Relaxed structures: Fm-3m YSb(100) on Fd-3m YIr2(100)

8 cells of YSb(100) on 5 of YIr2(100), with [010] along [01-3]; the film is strained by −4.1% and −4.1% in the plane and +0.7% along its normal. The learned potential PET-MAD placed the film on the substrate, for up to three pairs of terminations. DFT then relaxed up to 6 Å on each side of the interface, with the rest of the substrate held and the rest of the film rigid, and the same atoms of each slab alone.

The interface (70 Ir, 32 Sb and 67 Y atoms), relaxed in r2SCAN+rVV10:
169
Lattice="5.3129 10.6258 0 -10.6258 5.3129 0 0 0 38.4" pbc="T T F"
Y -0.001 2.655 7.242
Y -5.314 7.968 7.242
Y -0.001 7.967 7.242
Y -5.314 13.28 7.242
Y -0.001 13.28 7.242
Ir -7.965 4.071 8.088
Ir -2.652 4.071 8.088
Ir -7.967 6.548 8.089
Ir -2.654 6.548 8.089
Ir 2.659 6.548 8.089
Ir -7.965 9.384 8.088
Ir -2.652 9.384 8.088
Ir 2.661 9.384 8.088
Ir -2.654 11.861 8.089
Ir 2.659 11.861 8.089
Y -5.316 5.31 9.143
Y -0.003 5.31 9.143
Y -5.316 10.623 9.143
Y -0.003 10.623 9.143
Y 5.31 10.623 9.143
Ir -3.987 2.654 9.897
Ir -1.34 2.655 9.914
Ir 1.326 2.654 9.897
Ir -6.653 7.968 9.914
Ir -3.987 7.966 9.897
Ir -1.34 7.968 9.914
Ir 1.326 7.966 9.897
Ir 3.973 7.968 9.914
Ir -3.987 13.279 9.897
Ir -1.34 13.281 9.914
Y -7.971 5.312 10.928
Y -2.658 5.312 10.928
Y 2.655 5.313 10.928
Y -2.658 10.625 10.928
Y 2.655 10.625 10.928
Ir 0 1.332 11.82
Ir -5.312 3.974 11.824
Ir 0.001 3.974 11.824
Ir -5.312 6.645 11.82
Ir 0.001 6.645 11.82
Ir -5.312 9.286 11.824
Ir 0.001 9.286 11.824
Ir -5.312 11.958 11.82
Ir 0.001 11.958 11.82
Ir -5.312 14.599 11.824
Y -2.656 2.656 12.777
Y -7.969 7.969 12.777
Y -2.657 7.969 12.777
Y 2.656 7.969 12.777
Y -2.656 13.282 12.777
Ir -9.298 5.313 13.717
Ir -6.641 5.313 13.717
Ir -3.985 5.313 13.717
Ir -1.328 5.313 13.717
Ir 1.328 5.313 13.717
Ir -6.641 10.626 13.717
Ir -3.985 10.626 13.717
Ir -1.328 10.626 13.717
Ir 1.328 10.626 13.717
Ir 3.985 10.626 13.717
Y -0.007 2.641 14.679
Y -5.313 2.656 14.691
Y -5.316 7.946 14.674
Y 0.005 7.993 14.675
Y -5.305 13.296 14.679
Ir -7.99 4.021 15.648
Ir -2.647 3.995 15.602
Ir -7.96 6.621 15.604
Ir -2.677 6.625 15.61
Ir 2.661 6.629 15.6
Ir -7.973 9.309 15.6
Ir -2.635 9.313 15.611
Ir 2.649 9.317 15.606
Ir -2.665 11.944 15.603
Ir 2.676 11.916 15.648
Y 0 5.32 16.475
Y -5.312 10.619 16.476
Y 0 0.001 16.56
Y -5.338 5.296 16.565
Y 0.024 10.643 16.566
Ir -9.252 7.946 17.441
Ir 3.94 7.992 17.442
Ir -3.959 2.614 17.489
Ir -1.316 2.675 17.502
Ir -6.637 7.911 17.497
Ir -1.373 7.892 17.497
Ir -3.939 8.047 17.495
Ir 1.325 8.027 17.497
Ir -3.997 13.265 17.503
Ir -1.355 13.327 17.491
Y -2.605 5.133 18.45
Y 2.657 5.313 18.383
Y -2.709 10.809 18.452
Y -7.989 5.284 18.662
Y 2.677 10.657 18.66
Ir -5.22 6.579 19.23
Ir -0.092 9.362 19.23
Ir 0.019 1.314 19.258
Ir -5.265 3.987 19.27
Ir 0.114 4.064 19.261
Ir 0 6.64 19.259
Ir -5.313 9.3 19.256
Ir -5.428 11.877 19.268
Ir -0.046 11.954 19.271
Ir -5.331 14.63 19.256
Y -2.658 7.972 20.422
Sb -9.147 7.946 21.111
Sb 3.836 8.005 21.114
Sb -3.876 5.287 21.364
Sb -1.437 10.658 21.365
Sb -7.894 4.135 21.65
Sb 2.591 11.818 21.646
Y -1.278 3.774 21.718
Y -4.03 12.182 21.718
Y -5.311 2.659 21.824
Sb -0.165 6.523 21.839
Y -6.458 6.776 21.752
Y 1.15 9.18 21.754
Sb -5.146 9.435 21.836
Y -10.622 5.318 21.865
Y 2.656 5.32 21.869
Y 1.31 2.663 24.809
Y -7.945 4.029 24.769
Sb -1.357 3.954 24.834
Y -3.985 5.344 24.778
Y -0.039 6.619 24.845
Sb -6.634 6.691 24.843
Sb -2.656 7.977 24.831
Y -5.272 9.335 24.844
Sb 1.324 9.263 24.843
Y -1.325 10.608 24.779
Y 2.637 11.924 24.768
Sb -3.953 11.999 24.835
Y -6.62 13.29 24.809
Sb 0.002 0.007 24.91
Sb -5.311 2.663 24.892
Sb 2.657 5.32 24.861
Sb -2.655 1.336 27.896
Sb 1.33 2.664 27.896
Sb -7.968 3.992 27.896
Sb -3.983 5.32 27.896
Sb 0.001 6.648 27.896
Sb 3.986 7.977 27.896
Sb -5.312 9.305 27.896
Sb -1.327 10.633 27.896
Y 0.002 0.007 27.994
Y -5.311 2.663 27.994
Y -1.326 3.991 27.994
Y 2.658 5.319 27.994
Y -6.639 6.648 27.994
Y -2.655 7.976 27.994
Y 1.33 9.304 27.994
Y -3.983 11.961 27.994
Y -2.657 1.336 30.903
Y 1.327 2.664 30.903
Y -7.97 3.993 30.903
Y -3.986 5.321 30.903
Y -0.001 6.649 30.903
Y 3.984 7.977 30.903
Y -5.314 9.306 30.903
Y -1.329 10.634 30.903
Sb 0 0.007 31.225
Sb -5.313 2.664 31.225
Sb -1.328 3.992 31.225
Sb 2.657 5.32 31.225
Sb -6.641 6.649 31.225
Sb -2.656 7.977 31.225
Sb 1.329 9.305 31.225
Sb -3.984 11.961 31.225

The strained slab of Fm-3m YSb(100) alone (32 Sb and 32 Y atoms), relaxed in r2SCAN+rVV10:
64
Lattice="5.3129 10.6258 0 -10.6258 5.3129 0 0 0 23.04" pbc="T T F"
Sb -2.658 1.336 6.692
Sb 1.327 2.664 6.692
Sb -7.971 3.992 6.692
Sb -3.986 5.32 6.692
Sb -0.002 6.649 6.692
Sb 3.983 7.977 6.692
Sb -5.314 9.305 6.693
Sb -1.33 10.633 6.692
Y -0.001 0.007 6.974
Y -5.314 2.664 6.974
Y -1.329 3.992 6.973
Y 2.655 5.32 6.974
Y -6.642 6.648 6.974
Y -2.658 7.977 6.974
Y 1.327 9.305 6.974
Y -3.986 11.961 6.974
Y -2.658 1.336 9.899
Y 1.327 2.664 9.899
Y -7.97 3.992 9.899
Y -3.986 5.32 9.899
Y -0.001 6.649 9.899
Y 3.983 7.977 9.899
Y -5.314 9.305 9.899
Y -1.329 10.633 9.899
Sb -0.001 0.008 10.007
Sb -5.314 2.664 10.007
Sb -1.329 3.992 10.007
Sb 2.655 5.32 10.007
Sb -6.642 6.649 10.007
Sb -2.657 7.977 10.007
Sb 1.327 9.305 10.007
Sb -3.986 11.962 10.007
Sb -2.657 1.336 13.023
Sb 1.327 2.664 13.023
Sb -7.97 3.992 13.023
Sb -3.986 5.321 13.023
Sb -0.001 6.649 13.023
Sb 3.984 7.977 13.023
Sb -5.314 9.305 13.023
Sb -1.329 10.633 13.023
Y 0 0.007 13.121
Y -5.313 2.663 13.121
Y -1.329 3.991 13.121
Y 2.656 5.32 13.121
Y -6.642 6.648 13.121
Y -2.657 7.976 13.121
Y 1.328 9.304 13.121
Y -3.985 11.961 13.121
Y -2.66 1.337 16.03
Y 1.325 2.665 16.03
Y -7.973 3.993 16.03
Y -3.988 5.321 16.03
Y -0.003 6.649 16.03
Y 3.981 7.978 16.03
Y -5.316 9.306 16.03
Y -1.332 10.634 16.03
Sb -0.002 0.008 16.352
Sb -5.315 2.664 16.352
Sb -1.33 3.992 16.352
Sb 2.655 5.321 16.352
Sb -6.643 6.649 16.352
Sb -2.658 7.977 16.352
Sb 1.326 9.305 16.352
Sb -3.987 11.962 16.352

The interface (70 Ir, 32 Sb and 67 Y atoms), relaxed in r2SCAN+rVV10:
169
Lattice="5.3129 10.6258 0 -10.6258 5.3129 0 0 0 38.4" pbc="T T F"
Ir -7.963 6.318 7.026
Ir -2.65 6.319 7.026
Ir 2.663 6.319 7.026
Ir -2.65 11.631 7.026
Ir 2.663 11.631 7.026
Y -5.31 5.204 7.578
Y 0.003 5.204 7.578
Y -5.31 10.517 7.578
Y 0.003 10.517 7.578
Y -5.31 15.83 7.578
Ir -3.946 2.599 8.579
Ir -1.358 2.605 8.578
Ir -9.259 7.912 8.579
Ir -6.671 7.918 8.578
Ir -3.946 7.912 8.579
Ir -1.358 7.918 8.578
Ir 1.366 7.912 8.579
Ir 3.955 7.918 8.578
Ir -3.946 13.225 8.579
Ir -1.358 13.231 8.578
Y -7.964 5.206 9.508
Y -2.651 5.206 9.508
Y -7.964 10.519 9.508
Y -2.651 10.519 9.508
Y 2.662 10.519 9.508
Ir 0.003 1.313 10.395
Ir -5.307 3.998 10.38
Ir 0.006 3.998 10.38
Ir -5.309 6.625 10.395
Ir 0.003 6.625 10.395
Ir -5.307 9.311 10.38
Ir 0.006 9.311 10.38
Ir -5.309 11.938 10.395
Ir 0.003 11.938 10.395
Ir -5.307 14.624 10.38
Y -2.654 2.619 11.361
Y -7.967 7.932 11.361
Y -2.654 7.932 11.361
Y 2.659 7.932 11.361
Y -2.654 13.245 11.361
Ir -9.298 5.313 12.305
Ir -6.641 5.313 12.305
Ir -3.985 5.313 12.305
Ir -1.328 5.313 12.305
Ir 1.328 5.313 12.305
Ir -6.641 10.626 12.305
Ir -3.985 10.626 12.305
Ir -1.328 10.626 12.305
Ir 1.328 10.626 12.305
Ir 3.985 10.626 12.305
Y -5.313 2.656 13.244
Y 0 2.656 13.244
Y -5.313 7.969 13.244
Y 0 7.969 13.244
Y -5.313 13.282 13.244
Ir -2.617 3.986 14.161
Ir -7.976 6.642 14.196
Ir -2.636 6.646 14.185
Ir 2.663 6.623 14.194
Ir -7.943 9.288 14.186
Ir -2.642 9.286 14.161
Ir 2.641 9.283 14.198
Ir 2.663 11.93 14.158
Ir -2.668 11.951 14.175
Ir -2.699 14.584 14.168
Y -5.272 5.344 15.036
Y 0.065 5.3 15.13
Y 0.034 10.601 15.114
Y -5.308 15.93 15.102
Y -5.261 10.643 15.151
Ir -3.968 2.614 15.983
Ir -1.337 2.659 16.046
Ir 1.311 7.912 16.095
Ir 3.951 7.947 16.107
Ir -9.284 7.99 16.119
Ir -6.624 7.969 16.121
Ir -1.352 7.971 16.141
Ir -3.957 8.065 16.092
Ir -1.335 13.272 16.055
Ir -3.976 13.228 16.167
Y -7.901 5.297 16.854
Y -2.6 5.344 16.86
Y -7.875 10.541 17.024
Y 2.78 10.642 16.993
Y -2.534 10.658 17.042
Ir -5.221 4.032 17.708
Ir 0.122 11.901 17.843
Ir 0.076 1.272 17.859
Ir 0.011 6.543 17.93
Ir -5.185 6.569 17.854
Ir 0.025 9.333 17.927
Ir -5.26 14.624 17.912
Ir -0.075 3.938 17.951
Ir -5.179 9.347 17.984
Ir -5.393 12.008 18.049
Y -2.773 2.812 18.905
Y 2.434 7.946 18.851
Y -7.555 7.722 18.991
Y -2.692 7.971 18.951
Y -2.309 13.426 18.952
Ir -9.148 5.309 19.57
Ir -3.63 10.775 19.634
Ir 1.738 10.794 19.601
Ir 1.456 5.032 19.711
Ir -5.167 5.046 19.997
Sb -6.65 10.697 20.206
Y -0.736 10.558 20.699
Y -5.397 13.703 20.72
Sb -0.64 3.953 21.015
Sb -4.621 2.705 21.524
Sb 2.355 9.171 21.717
Y 0.697 6.655 21.769
Sb -5.82 7.027 21.764
Sb -1.873 8.04 21.924
Sb -3.029 12.269 21.863
Y -1.922 1.332 21.956
Y -3.201 5.365 21.963
Y -4.408 9.631 22.02
Y -7.106 4.388 22.053
Sb -9.742 5.718 22.053
Y -8.49 8.431 22.119
Y -4.473 2.771 24.941
Sb 0.879 6.736 24.882
Y 2.196 9.408 24.934
Sb -1.808 1.461 25.005
Sb -3.144 5.45 25.046
Y -5.782 6.825 24.976
Y -1.779 8.124 24.998
Sb -0.447 10.755 24.976
Y -3.094 12.117 25.001
Sb -5.757 13.434 24.972
Y -0.503 4.125 25.054
Sb -7.088 4.153 25.091
Y -9.756 5.46 25.063
Sb -8.441 8.18 25.1
Sb -4.439 9.474 25.071
Y -7.065 10.826 25.146
Sb -4.444 2.807 28.094
Sb -0.46 4.135 28.094
Sb -9.757 5.463 28.094
Sb -5.773 6.792 28.094
Sb -1.788 8.12 28.094
Sb 2.197 9.448 28.094
Sb -7.101 10.776 28.094
Sb -3.116 12.105 28.094
Y -1.787 1.478 28.192
Y -7.1 4.135 28.192
Y -3.116 5.463 28.192
Y 0.869 6.791 28.192
Y -8.428 8.119 28.192
Y -4.444 9.447 28.192
Y -0.459 10.776 28.192
Y -5.772 13.432 28.192
Y -4.447 2.808 31.102
Y -0.462 4.136 31.102
Y -9.76 5.464 31.102
Y -5.775 6.792 31.102
Y -1.79 8.121 31.102
Y 2.194 9.449 31.102
Y -7.103 10.777 31.102
Y -3.119 12.105 31.102
Sb -1.789 1.479 31.423
Sb -7.102 4.135 31.423
Sb -3.117 5.463 31.423
Sb 0.868 6.792 31.423
Sb -8.43 8.12 31.423
Sb -4.445 9.448 31.423
Sb -0.461 10.777 31.423
Sb -5.774 13.433 31.423

The interface (70 Ir, 32 Sb and 67 Y atoms), relaxed in r2SCAN+rVV10:
169
Lattice="5.3129 10.6258 0 -10.6258 5.3129 0 0 0 38.4" pbc="T T F"
Ir -7.968 4.032 7.25
Ir -2.655 4.032 7.25
Ir -7.971 6.582 7.243
Ir -2.658 6.582 7.243
Ir 2.655 6.582 7.243
Ir -7.968 9.345 7.25
Ir -2.655 9.345 7.25
Ir 2.657 9.345 7.25
Ir -2.658 11.895 7.243
Ir 2.655 11.895 7.243
Y -0.002 0.003 7.829
Y -5.315 5.316 7.829
Y -0.002 5.316 7.829
Y -5.315 10.629 7.829
Y -0.002 10.629 7.829
Ir -4.027 2.655 8.958
Ir -1.291 2.658 8.965
Ir 1.286 2.655 8.958
Ir -6.604 7.97 8.965
Ir -4.027 7.968 8.958
Ir -1.291 7.97 8.965
Ir 1.286 7.968 8.958
Ir -6.604 13.283 8.965
Ir -4.027 13.281 8.958
Ir -1.291 13.283 8.965
Y -7.969 5.315 9.85
Y -2.656 5.315 9.85
Y 2.657 5.315 9.85
Y -2.656 10.627 9.85
Y 2.657 10.627 9.85
Ir 0.001 1.296 10.818
Ir -5.311 4.014 10.819
Ir 0.002 4.014 10.819
Ir -5.312 6.608 10.818
Ir 0.001 6.608 10.818
Ir -5.311 9.327 10.819
Ir 0.002 9.327 10.819
Ir -5.312 11.921 10.818
Ir 0.001 11.921 10.818
Ir -5.311 14.639 10.819
Y -2.657 2.657 11.757
Y -7.97 7.97 11.757
Y -2.657 7.97 11.757
Y 2.656 7.97 11.757
Y -2.657 13.283 11.757
Ir -9.298 5.313 12.723
Ir -6.641 5.313 12.723
Ir -3.985 5.313 12.723
Ir -1.328 5.313 12.723
Ir 1.328 5.313 12.723
Ir -6.641 10.626 12.723
Ir -3.985 10.626 12.723
Ir -1.328 10.626 12.723
Ir 1.328 10.626 12.723
Ir 3.985 10.626 12.723
Y -5.313 2.656 13.662
Y 0 2.656 13.662
Y -5.313 7.969 13.662
Y 0 7.969 13.662
Y -5.313 13.282 13.662
Ir -2.653 1.341 14.609
Ir -2.612 3.977 14.57
Ir -2.694 6.646 14.568
Ir 2.724 6.645 14.615
Ir -7.982 6.652 14.65
Ir -7.969 9.286 14.647
Ir -2.658 9.28 14.608
Ir 2.677 9.29 14.599
Ir -2.672 11.957 14.6
Ir -2.718 14.603 14.611
Y 0 10.621 15.448
Y 0.001 0.021 15.533
Y -5.347 5.322 15.457
Y 0.03 5.302 15.474
Y -5.312 10.604 15.532
Ir -4.033 2.702 16.448
Ir -1.326 2.704 16.517
Ir -3.995 7.925 16.51
Ir -1.286 7.908 16.46
Ir 1.324 7.944 16.456
Ir -1.326 13.296 16.46
Ir 1.303 2.682 16.611
Ir -6.62 7.945 16.6
Ir 4.007 8.023 16.565
Ir -4.009 13.231 16.551
Y -2.667 5.31 17.194
Y -7.964 5.285 17.323
Y 2.662 5.338 17.319
Y -2.673 10.528 17.256
Y 2.668 10.696 17.256
Ir 0.002 9.389 18.225
Ir 0.003 11.846 18.224
Ir -5.395 4.062 18.34
Ir 0.088 6.55 18.335
Ir -0.167 1.229 18.424
Ir -5.265 6.562 18.418
Ir -5.156 9.36 18.416
Ir -0.098 4.059 18.457
Ir -5.371 11.912 18.457
Ir -5.242 14.638 18.473
Y 2.619 8.075 19.047
Y -2.619 13.139 19.032
Y -2.835 2.737 19.073
Y -2.486 7.863 19.094
Y -8.071 7.986 19.093
Sb -8.992 5.288 20.548
Sb -6.763 10.572 20.556
Y 0.056 10.618 20.927
Sb -5.128 6.868 21.12
Sb 0.108 3.73 21.168
Y -6.143 4.074 21.329
Y -5.272 13.258 21.25
Y -1.075 0.979 21.536
Y 1.114 6.509 21.588
Y -4.031 9.618 21.685
Y -2.517 5.274 21.793
Sb 2.605 9.135 21.827
Sb -2.466 12.13 21.817
Sb -3.694 2.474 21.886
Sb -1.4 8.091 21.864
Y -7.819 7.912 22.107
Sb -6.512 4.002 24.632
Sb -5.221 13.248 24.628
Sb -1.192 1.249 24.731
Sb 1.391 6.572 24.724
Y 0.084 3.919 24.792
Sb -2.55 5.281 24.827
Y -5.186 6.63 24.8
Y 2.733 9.241 24.838
Sb -3.925 9.319 24.782
Sb 0.096 10.601 24.804
Y -2.533 11.965 24.838
Y -3.873 2.597 24.868
Y -9.186 5.239 24.878
Y -1.252 7.977 24.861
Y -6.564 10.632 24.887
Sb -7.866 7.932 24.966
Sb -3.887 2.626 27.888
Sb 0.098 3.955 27.888
Sb -9.2 5.283 27.888
Sb -5.215 6.611 27.888
Sb -1.231 7.939 27.888
Sb 2.754 9.268 27.888
Sb -6.544 10.596 27.888
Sb -2.559 11.924 27.888
Y -1.23 1.297 27.987
Y -6.543 3.954 27.987
Y -2.558 5.282 27.987
Y 1.426 6.61 27.987
Y -7.871 7.939 27.987
Y -3.886 9.267 27.987
Y 0.098 10.595 27.987
Y -5.215 13.251 27.987
Y -3.889 2.627 30.896
Y 0.095 3.955 30.896
Y -9.202 5.284 30.896
Y -5.218 6.612 30.896
Y -1.233 7.94 30.896
Y 2.752 9.268 30.896
Y -6.546 10.596 30.896
Y -2.561 11.925 30.896
Sb -1.232 1.298 31.217
Sb -6.545 3.955 31.217
Sb -2.56 5.283 31.217
Sb 1.425 6.611 31.217
Sb -7.873 7.939 31.217
Sb -3.888 9.268 31.217
Sb 0.097 10.596 31.217
Sb -5.216 13.252 31.217
